Relaxed surfaces of MgB2C2 (I4/mcm)

Miller indices refer to the conventional cell with roughly a = 5.3 Å, c = 6.7 Å. A slab's termination, or an adsorbate's site, needn't be the most stable one. Unless it was free, the lattice is the bulk crystal's, which may come from another functional.

A (001) slab (32 B, 32 C and 16 Mg atoms), relaxed in r2SCAN:
80
Lattice="7.4462 0 0 0 7.4462 0 0 0 27.4712" pbc="T T F"
Mg 0 0 7.611
Mg 3.723 0 7.611
C 5.585 0.722 8.35
C 1.862 6.724 8.35
B 1.862 0.791 8.739
B 4.569 1.942 8.652
B 6.6 1.942 8.652
B 0.846 5.504 8.652
B 2.877 5.504 8.652
B 5.585 6.656 8.739
C 5.585 3.104 8.836
C 1.862 4.342 8.836
C 0.653 1.792 8.871
C 3.07 1.792 8.871
B 1.862 2.822 8.854
B 5.585 4.624 8.854
C 4.376 5.655 8.871
C 6.793 5.655 8.871
Mg 0 3.723 10.263
Mg 3.723 3.723 10.263
Mg 0 0 10.617
Mg 3.723 0 10.617
C 1.862 0.664 12.031
C 5.585 6.782 12.031
B 5.585 0.841 12.093
B 0.84 1.874 12.079
B 2.883 1.874 12.079
C 4.386 1.861 12.102
C 6.783 1.861 12.102
B 5.585 2.879 12.093
C 1.862 3.06 12.118
C 5.585 4.386 12.118
B 1.862 4.567 12.093
C 0.663 5.585 12.102
C 3.06 5.585 12.102
B 4.563 5.572 12.079
B 6.606 5.572 12.079
B 1.862 6.605 12.093
Mg 0 3.723 13.658
Mg 3.723 3.723 13.658
Mg 0 0 13.813
Mg 3.723 0 13.813
C 5.585 0.663 15.353
B 1.862 0.844 15.378
B 4.563 1.849 15.392
B 6.606 1.849 15.392
C 0.663 1.862 15.369
C 3.06 1.862 15.369
B 1.862 2.882 15.379
C 5.585 3.059 15.44
C 1.862 4.387 15.44
B 5.585 4.564 15.379
B 0.84 5.597 15.392
B 2.883 5.597 15.392
C 4.386 5.584 15.369
C 6.783 5.584 15.369
B 5.585 6.602 15.378
C 1.862 6.783 15.353
Mg 0 3.723 16.855
Mg 3.723 3.723 16.855
Mg 0 0 17.208
Mg 3.723 0 17.208
C 1.862 0.619 18.635
B 5.585 0.901 18.617
C 4.376 1.931 18.6
C 6.793 1.931 18.6
C 0.653 5.515 18.6
C 3.07 5.515 18.6
B 1.862 6.545 18.617
C 5.585 6.827 18.635
B 5.585 2.933 18.732
B 1.862 4.514 18.732
B 0.846 1.781 18.819
B 2.877 1.781 18.819
B 4.569 5.665 18.819
B 6.6 5.665 18.819
C 1.862 3.001 19.121
C 5.585 4.445 19.121
Mg 0 3.723 19.861
Mg 3.723 3.723 19.861

A (001) slab (16 B, 16 C and 8 Mg atoms), relaxed in r2SCAN with the first 20 atoms held:
40
Lattice="5.2652 0 0 0 5.2652 0 0 0 25.8273" pbc="T T F"
B 3.354 0.722 10.448
C 1.785 0.847 10.448
C 4.418 1.785 10.448
B 0.722 1.911 10.448
B 4.544 3.354 10.448
C 0.847 3.48 10.448
C 3.48 4.418 10.448
B 1.911 4.544 10.448
Mg 0 0 12.092
Mg 2.633 2.633 12.092
B 1.911 0.722 13.736
C 3.48 0.847 13.736
C 0.847 1.785 13.736
B 4.544 1.911 13.736
B 0.722 3.354 13.736
C 4.418 3.48 13.736
C 1.785 4.418 13.736
B 3.354 4.544 13.736
Mg 0 0 15.379
Mg 2.633 2.633 15.379
B 1.908 0.724 7.238
B 4.541 1.908 7.238
B 0.724 3.357 7.238
B 3.357 4.541 7.238
C 3.467 0.834 7.306
C 0.834 1.798 7.306
C 4.431 3.467 7.306
C 1.798 4.431 7.306
Mg 0 0 8.602
Mg 2.633 2.633 8.602
B 3.351 0.719 17.087
C 1.784 0.849 17.112
C 4.416 1.784 17.112
B 0.719 1.914 17.087
B 4.547 3.351 17.087
C 0.849 3.481 17.112
C 3.481 4.416 17.112
B 1.914 4.547 17.087
Mg 0 0 18.603
Mg 2.633 2.633 18.603
